Relaxed structures from a DFT study of Nb on W's site in free-standing monolayer WS2 (2H) under 2% biaxial tension

They can include metastable forms and reference structures, such as a clean host or a free molecule. Learned potentials proposed many of the starting structures, and made any amorphous part.

A slab (NbS72W35, charge +1), relaxed in rev-vdW-DF2:
108
Lattice="19.4202 0 0 -9.7101 16.8184 0 0 0 19" pbc="T T F"
S -0.001 1.923 7.943
S 1.624 4.698 7.949
S 4.858 4.676 7.949
S 8.094 4.672 7.949
S -3.237 7.485 7.947
S 0 7.49 7.946
S 3.237 7.485 7.946
S 6.474 7.475 7.948
S 9.71 7.474 7.95
S 12.947 7.475 7.95
S -4.847 10.273 7.948
S -1.615 10.281 7.948
S 1.615 10.281 7.947
S 4.847 10.273 7.948
S -3.224 13.074 7.948
S 0 13.078 7.949
S 3.224 13.075 7.949
S -8.045 15.856 7.944
S -1.609 15.88 7.949
S 1.61 15.88 7.95
S 8.044 15.857 7.945
S 3.239 1.87 7.955
S 6.479 1.869 7.951
S 9.711 1.868 7.95
S 12.942 1.869 7.952
S 16.181 1.869 7.957
S -1.624 4.698 7.95
S 11.328 4.672 7.95
S 14.562 4.675 7.951
S 8.09 10.274 7.951
S 11.331 10.274 7.952
S -6.454 13.063 7.952
S 6.453 13.064 7.953
S 9.71 13.079 7.957
S -4.829 15.875 7.952
S 4.829 15.876 7.953
Nb 0 0 9.497
W -1.621 2.83 9.498
W 1.62 2.83 9.497
W 4.855 2.803 9.498
W 8.094 2.804 9.501
W 11.327 2.804 9.502
W 14.565 2.803 9.501
W -3.242 5.621 9.5
W 0 5.626 9.498
W 3.242 5.621 9.498
W 6.475 5.608 9.5
W 9.71 5.606 9.502
W 12.946 5.608 9.502
W -4.853 8.41 9.501
W -1.618 8.416 9.501
W 1.618 8.416 9.5
W 4.853 8.41 9.5
W 8.091 8.407 9.501
W 11.329 8.407 9.502
W -6.463 11.2 9.501
W -3.231 11.209 9.502
W 0 11.213 9.502
W 3.23 11.209 9.502
W 6.463 11.2 9.501
W 9.71 11.212 9.501
W -8.07 14 9.499
W -4.838 14.006 9.501
W -1.613 14.012 9.503
W 1.612 14.012 9.503
W 4.838 14.005 9.502
W 8.069 14 9.5
W -6.449 16.807 9.498
W -3.221 16.816 9.501
W 0 16.817 9.503
W 3.221 16.816 9.503
W 6.449 16.807 9.5
S 3.237 1.87 11.04
S 6.476 1.869 11.05
S 16.184 1.87 11.042
S -1.623 4.697 11.047
S 1.624 4.697 11.046
S 4.856 4.675 11.048
S -6.455 13.064 11.049
S 6.455 13.064 11.049
S 9.71 13.08 11.042
S -4.832 15.877 11.048
S 4.831 15.876 11.05
S 0 1.923 11.051
S 9.71 1.869 11.054
S 12.943 1.869 11.052
S 8.092 4.673 11.053
S 11.328 4.673 11.054
S 14.564 4.675 11.05
S -3.237 7.484 11.054
S 0 7.488 11.053
S 3.237 7.483 11.053
S 6.473 7.475 11.052
S 9.71 7.474 11.053
S 12.947 7.475 11.054
S -4.848 10.273 11.055
S -1.616 10.279 11.056
S 1.616 10.279 11.056
S 4.848 10.272 11.055
S 8.09 10.275 11.05
S 11.33 10.275 11.051
S -3.226 13.075 11.056
S 0 13.078 11.057
S 3.225 13.074 11.056
S -8.045 15.858 11.052
S -1.611 15.881 11.056
S 1.61 15.88 11.057
S 8.046 15.858 11.053

A slab (NbS72W35, net moment 1 μB), relaxed in rev-vdW-DF2:
108
Lattice="19.4202 0 0 -9.7101 16.8184 0 0 0 19" pbc="T T F"
S -0.001 1.921 7.94
S 6.477 1.868 7.95
S -1.624 4.695 7.95
S 1.623 4.695 7.948
S 4.857 4.675 7.949
S 8.093 4.672 7.949
S -3.237 7.483 7.948
S 0 7.487 7.947
S 3.237 7.484 7.947
S 6.474 7.475 7.949
S 9.71 7.474 7.95
S -4.848 10.273 7.948
S -1.616 10.28 7.948
S 1.616 10.28 7.948
S 4.848 10.274 7.948
S -3.226 13.075 7.948
S 0 13.078 7.949
S 3.226 13.075 7.949
S -8.047 15.857 7.94
S -4.833 15.876 7.95
S -1.611 15.88 7.949
S 8.045 15.857 7.942
S 3.237 1.869 7.954
S 9.711 1.868 7.951
S 12.943 1.868 7.953
S 16.182 1.868 7.957
S 11.328 4.672 7.95
S 14.564 4.674 7.951
S 12.947 7.475 7.95
S 8.09 10.275 7.951
S 11.33 10.275 7.951
S -6.456 13.065 7.95
S 6.455 13.066 7.952
S 9.709 13.08 7.956
S 1.611 15.88 7.95
S 4.832 15.876 7.953
Nb 0 0 9.499
W -1.621 2.828 9.5
W 1.62 2.828 9.498
W 4.855 2.803 9.5
W 8.093 2.803 9.502
W 11.327 2.803 9.504
W 14.565 2.803 9.503
W -3.241 5.619 9.502
W 0 5.624 9.5
W 3.241 5.619 9.5
W 6.474 5.607 9.501
W 9.71 5.606 9.503
W 12.946 5.607 9.503
W -4.853 8.41 9.503
W -1.618 8.415 9.503
W 1.618 8.415 9.502
W 4.853 8.41 9.502
W 8.091 8.408 9.502
W 11.329 8.408 9.503
W -6.464 11.202 9.502
W -3.231 11.209 9.503
W 0 11.212 9.504
W 3.231 11.209 9.504
W 6.464 11.202 9.503
W 9.71 11.212 9.502
W -8.072 14.001 9.5
W -4.84 14.007 9.502
W -1.613 14.012 9.504
W 1.613 14.012 9.505
W 4.84 14.006 9.504
W 8.071 14.001 9.502
W -6.451 16.808 9.499
W -3.224 16.815 9.502
W 0 16.816 9.504
W 3.223 16.815 9.504
W 6.45 16.808 9.502
S 3.236 1.869 11.044
S 16.184 1.869 11.047
S 9.71 13.081 11.046
S 0.001 1.921 11.058
S 6.475 1.869 11.052
S 9.709 1.869 11.056
S 12.944 1.869 11.055
S -1.622 4.694 11.052
S 1.623 4.694 11.05
S 4.856 4.674 11.052
S 8.092 4.672 11.055
S 11.328 4.672 11.056
S 14.565 4.674 11.054
S -3.237 7.482 11.057
S 0 7.485 11.056
S 3.237 7.482 11.056
S 6.473 7.474 11.055
S 9.71 7.474 11.055
S 12.947 7.475 11.056
S -4.849 10.274 11.057
S -1.616 10.279 11.058
S 1.616 10.279 11.058
S 4.849 10.273 11.057
S 8.09 10.275 11.054
S 11.33 10.276 11.054
S -6.457 13.066 11.052
S -3.228 13.075 11.058
S -0.001 13.078 11.059
S 3.227 13.075 11.059
S 6.457 13.066 11.054
S -8.047 15.858 11.059
S -4.835 15.877 11.052
S -1.613 15.881 11.058
S 1.611 15.88 11.059
S 4.834 15.877 11.054
S 8.047 15.858 11.06

A slab (NbS72W35, charge -1), relaxed in rev-vdW-DF2:
108
Lattice="19.4202 0 0 -9.7101 16.8184 0 0 0 19" pbc="T T F"
S 0 1.913 7.929
S 6.474 1.868 7.946
S 9.711 1.868 7.946
S 12.947 1.868 7.947
S -1.621 4.685 7.946
S 1.621 4.685 7.946
S 4.854 4.672 7.947
S 8.091 4.672 7.946
S 11.329 4.672 7.946
S 14.566 4.672 7.947
S -3.236 7.48 7.945
S 0 7.481 7.945
S 3.236 7.479 7.945
S 6.472 7.476 7.946
S 9.71 7.475 7.946
S 12.947 7.476 7.946
S -4.851 10.276 7.945
S -1.616 10.279 7.944
S 1.617 10.279 7.944
S 4.851 10.276 7.945
S 8.09 10.279 7.947
S 11.329 10.279 7.947
S -6.463 13.072 7.945
S -3.231 13.077 7.944
S 0 13.079 7.944
S 3.232 13.078 7.945
S 6.464 13.073 7.946
S -8.052 15.861 7.929
S -4.842 15.879 7.945
S -1.614 15.881 7.944
S 1.615 15.881 7.944
S 4.843 15.88 7.946
S 8.054 15.862 7.93
S 3.234 1.867 7.951
S 16.186 1.868 7.951
S 9.71 13.084 7.951
Nb 0.001 0 9.501
W -1.619 2.82 9.5
W 1.62 2.82 9.5
W 4.854 2.803 9.499
W 8.092 2.802 9.499
W 11.329 2.802 9.499
W 14.566 2.803 9.5
W -3.238 5.615 9.499
W 0 5.617 9.5
W 3.237 5.615 9.499
W 6.472 5.607 9.499
W 9.71 5.606 9.499
W 12.947 5.607 9.499
W -4.853 8.411 9.499
W -1.618 8.413 9.499
W 1.617 8.413 9.499
W 4.852 8.411 9.499
W 8.091 8.41 9.499
W 11.329 8.41 9.499
W -6.466 11.207 9.499
W -3.233 11.211 9.499
W 0 11.212 9.499
W 3.233 11.211 9.499
W 6.466 11.208 9.499
W 9.71 11.214 9.5
W -8.077 14.006 9.5
W -4.846 14.01 9.499
W -1.615 14.012 9.498
W 1.615 14.013 9.499
W 4.846 14.011 9.5
W 8.079 14.006 9.5
W -6.458 16.81 9.499
W -3.228 16.814 9.498
W 0 16.816 9.498
W 3.229 16.815 9.499
W 6.459 16.811 9.5
S 3.235 1.867 11.048
S 16.186 1.868 11.049
S 9.711 13.083 11.05
S 0 1.913 11.071
S 6.474 1.867 11.051
S 9.71 1.868 11.051
S 12.947 1.868 11.051
S -1.621 4.685 11.053
S 1.621 4.685 11.054
S 4.854 4.672 11.051
S 8.091 4.671 11.051
S 11.329 4.672 11.051
S 14.566 4.673 11.052
S -3.236 7.48 11.054
S 0 7.481 11.054
S 3.236 7.48 11.053
S 6.472 7.475 11.052
S 9.71 7.475 11.052
S 12.947 7.476 11.052
S -4.85 10.276 11.054
S -1.616 10.279 11.053
S 1.617 10.279 11.053
S 4.85 10.276 11.054
S 8.09 10.278 11.052
S 11.329 10.278 11.052
S -6.463 13.072 11.053
S -3.231 13.078 11.053
S 0 13.079 11.053
S 3.231 13.078 11.054
S 6.463 13.072 11.054
S -8.051 15.861 11.07
S -4.842 15.88 11.053
S -1.614 15.881 11.053
S 1.614 15.881 11.053
S 4.842 15.88 11.054
S 8.054 15.862 11.071
